Relaxed surfaces of GdHf2Rb3N2O4 (C2/m)

Miller indices refer to the conventional cell with roughly a = 5.9 Å, b = 10.1 Å, c = 6.8 Å, beta = 106.8°. A slab's termination, or an adsorbate's site, needn't be the most stable one. Unless it was free, the lattice is the bulk crystal's, which may come from another functional.

A (001) slab (4 Gd, 8 Hf, 8 N, 16 O and 12 Rb atoms, net moment 27.3 μB), relaxed in r2SCAN:
48
Lattice="5.859 0 0 -0.016 10.1573 0 0 0 29.0536" pbc="T T F"
Rb 5.791 3.496 8.142
Rb 2.152 0.275 8.202
Rb 2.21 6.627 8.172
O 0.849 5.14 10.13
N 1.097 8.348 10.051
O 3.725 0.058 10.225
O 1.037 1.862 10.174
N 4.007 3.263 10.169
O 3.931 6.903 10.202
Gd 5.843 0.006 11.128
Hf 0.093 6.847 11.14
Gd 2.938 5.073 11.211
Hf 3.03 1.772 11.256
Hf 2.834 8.417 11.256
Hf 5.762 3.323 11.36
O 5.013 5.045 12.344
N 1.858 6.895 12.334
O 4.85 8.363 12.285
O 2.026 10.126 12.34
N 4.82 1.805 12.391
O 1.906 3.278 12.362
Rb 3.872 0.008 14.505
Rb 0.995 1.706 14.549
Rb 0.932 5.094 14.548
Rb 3.919 6.778 14.505
Rb 0.945 8.487 14.451
Rb 3.906 3.385 14.602
O 2.826 1.745 16.713
N 2.994 4.977 16.72
O 5.697 6.826 16.71
O 2.946 8.593 16.691
N 0.032 10.066 16.663
O 0.001 3.508 16.769
Hf 4.949 8.548 17.693
Hf 2.017 3.455 17.797
Gd 1.913 6.798 17.843
Hf 1.822 10.099 17.797
Gd 4.883 1.708 17.925
Hf 4.758 5.024 17.913
O 1.142 1.657 18.828
O 0.921 4.968 18.852
O 4.002 6.732 18.924
N 0.844 8.609 18.885
O 3.814 10.009 18.879
N 3.755 3.524 19.003
Rb 2.716 1.44 20.852
Rb 2.642 5.245 20.881
Rb 4.92 8.376 20.912

A (001) slab (2 Gd, 4 Hf, 4 N, 8 O and 6 Rb atoms, net moment 15.2 μB), relaxed in r2SCAN with the first 9 atoms held:
24
Lattice="5.859 0 0 -2.9215 5.0787 0 0 0 26.8847" pbc="T T F"
Gd 0 0 11.238
Hf 2.823 1.756 11.238
Hf 0.115 3.322 11.238
O 2.084 0.034 12.329
O -1.009 1.824 12.329
N 1.889 3.266 12.358
Rb 3.869 0.007 14.527
Rb 0.973 1.682 14.527
Rb -1.923 3.358 14.527
Rb 1.945 3.363 7.892
Rb 4.836 1.651 8.101
Rb -0.98 5.015 8.101
N 1.049 1.814 10.058
O 3.939 3.252 10.085
O 0.854 5.036 10.085
O 2.944 1.595 16.521
O -0.085 3.347 16.521
N 0.051 0.089 16.561
Hf 4.834 1.614 17.699
Hf -1.011 4.994 17.699
Gd 1.928 3.333 17.953
O 3.769 0.111 18.605
N 0.813 1.406 18.631
O -1.783 3.322 18.605

A (10-1) slab (5 Gd, 10 Hf, 10 N, 20 O and 15 Rb atoms, net moment 35 μB), relaxed in r2SCAN:
60
Lattice="7.6394 0 0 0 10.1434 0 0 0 26.7407" pbc="T T F"
Rb 3.741 3.382 7.729
Rb 3.741 6.762 7.729
Rb 3.727 0 8.055
O 6.316 1.852 8.067
O 6.316 8.291 8.067
Gd 7.607 0 8.393
N 1.347 5.072 8.437
N 6.189 5.072 8.355
Hf 7.514 3.521 8.544
Hf 7.514 6.623 8.544
O 1.525 1.776 8.716
O 1.525 8.368 8.716
O 0.018 3.331 10.544
O 0.018 6.813 10.544
N 0.122 0 10.623
Hf 1.562 1.565 10.816
Rb 5.272 1.739 10.773
Gd 1.621 5.072 10.805
Rb 5.272 8.404 10.773
Hf 1.562 8.579 10.816
Rb 5.222 5.072 10.877
N 2.922 0 10.97
O 2.991 3.258 11.223
O 2.991 6.886 11.223
O 1.509 1.771 12.984
O 1.509 8.373 12.984
N 1.612 5.072 13.178
Gd 2.985 0 13.37
Rb 6.805 0 13.37
Rb 6.805 3.355 13.37
Hf 2.985 3.499 13.37
Hf 2.985 6.645 13.37
Rb 6.805 6.789 13.37
N 4.358 5.072 13.563
O 4.461 1.771 13.757
O 4.461 8.373 13.757
O 2.979 3.258 15.518
O 2.979 6.886 15.518
N 3.048 0 15.771
Hf 4.408 1.565 15.925
Rb 0.748 5.072 15.864
Gd 4.349 5.072 15.936
Hf 4.408 8.579 15.925
Rb 0.697 1.739 15.968
Rb 0.697 8.404 15.968
N 5.848 0 16.118
O 5.951 3.331 16.197
O 5.951 6.813 16.197
O 4.445 1.776 18.025
O 4.445 8.368 18.025
Hf 6.096 3.521 18.197
Hf 6.096 6.623 18.197
Gd 6.002 0 18.348
N 4.623 5.072 18.304
N 7.42 5.072 18.386
Rb 2.243 0 18.686
O 7.293 1.852 18.674
O 7.293 8.291 18.674
Rb 2.229 3.382 19.012
Rb 2.229 6.762 19.012

A (131) slab (5 Gd, 10 Hf, 10 N, 20 O and 15 Rb atoms, net moment 35 μB), relaxed in r2SCAN:
60
Lattice="8.3597 0 0 -4.0804 9.3017 0 0 0 26.6175" pbc="T T F"
Rb 5.529 0.641 7.54
Rb 3.006 6.944 7.885
Rb 4.225 3.756 7.957
O 1.374 4.071 8.103
N -0.096 7.549 8.135
O 2.586 1.121 8.221
Gd -0.581 5.311 8.327
O 0.121 0.045 8.453
Hf 0.689 2.172 8.538
Hf -1.867 8.383 8.53
N -1.303 2.973 8.609
O -2.721 6.383 8.607
N 0.61 2.238 10.532
O -1.982 8.257 10.538
O -0.781 5.171 10.565
Rb 3.612 1.605 10.722
Hf 7.006 3.064 10.657
Rb 2.163 4.661 10.731
Rb 0.836 7.796 10.8
Gd 4.156 9.284 10.796
O 5.043 4.128 10.932
Hf 5.53 6.196 10.86
N 3.638 7.022 11.093
O 6.27 1.091 11.152
O 6.996 2.969 13.008
N 5.589 6.29 12.952
O 4.16 9.202 13.122
Hf 3.67 7.089 13.204
Rb 1.416 2.5 13.343
Gd 4.948 4.044 13.309
Rb 0.121 5.589 13.274
Rb -1.272 8.695 13.309
Hf 6.227 1 13.413
O 1.656 8.189 13.495
O 2.901 5.12 13.61
N 4.307 1.798 13.665
N 6.259 1.067 15.524
O 3.626 6.997 15.466
O 4.854 3.96 15.685
Rb 0.701 0.293 15.818
Hf 4.366 1.892 15.757
Gd 1.66 8.106 15.821
Rb -0.626 3.427 15.886
Rb -2.075 6.484 15.896
Hf 2.891 5.024 15.961
O 2.318 2.917 16.052
N 0.927 5.851 16.086
O -0.562 9.133 16.08
O 4.257 1.705 18.01
N 2.84 5.115 18.009
Hf 0.848 5.916 18.08
Hf -0.676 9.008 18.087
O 1.416 8.043 18.164
Gd 2.118 2.778 18.29
O -1.049 6.967 18.397
N 1.633 0.539 18.483
O 0.163 4.018 18.514
Rb 6.891 1.144 18.732
Rb 5.672 4.333 18.66
Rb 4.367 7.448 19.077
